Relaxed point defects in Ra4Sr2Al9 (R-3m)

Each is one defect in a periodic cell, named by the atoms that it adds and removes. Nearby atoms may have rearranged, and its site needn't be the most stable one. Unless it was free, the lattice is the bulk crystal's, which may come from another functional.

One interstitial H atom (Al9HRa4Sr2), relaxed in r2SCAN with the lattice free:
16
Lattice="3.0459 -5.2656 0.0259 0 -10.5312 0.0518 -0.0001 24.6412 -14.0117" pbc="T T T"
Al 3.019 19.406 -13.978
Sr 3.023 12.387 -13.324
Al 1.462 9.788 -11.666
Al 1.547 15.05 -11.675
Al 3.032 7.078 -11.641
Ra 3.014 1.872 -9.56
Al 3.008 8.897 -9.612
Ra 0.086 10.659 -8.177
H 2.087 1.819 -6.946
Ra 0.086 3.511 -5.766
Al 3.008 -5.258 -4.28
Ra 3.014 1.767 -4.331
Al 3.032 -3.439 -2.251
Al 1.547 -0.88 -2.268
Al 1.462 -6.149 -2.226
Sr 3.023 -8.748 -0.568
